Relaxed structures: CdSe/ZnTe on Zn0.125Cd0.875Se(001)

Each layer is strained to the substrate's lattice, and an alloy is one quasirandom cell.

A superlattice of the two layers (Cd6Se6Te6Zn6), relaxed in r2SCAN:
24
Lattice="4.2829 0 0 0 4.2829 0 0 0 36.9537" pbc="T T T"
Cd 0 0 0.779
Se 2.141 0 2.333
Cd 2.141 2.141 3.885
Se 0 2.141 5.433
Cd 0 0 6.983
Se 2.141 0 8.531
Cd 2.141 2.141 10.082
Se 0 2.141 11.632
Cd 0 0 13.183
Se 2.141 0 14.734
Cd 2.141 2.141 16.286
Se 0 2.141 17.849
Zn 0 0 19.142
Te 2.141 0 20.664
Zn 2.141 2.141 22.192
Te 0 2.141 23.723
Zn 0 0 25.254
Te 2.141 0 26.784
Zn 2.141 2.141 28.315
Te 0 2.141 29.843
Zn 0 0 31.373
Te 2.141 0 32.9
Zn 2.141 2.141 34.43
Te 0 2.141 35.944
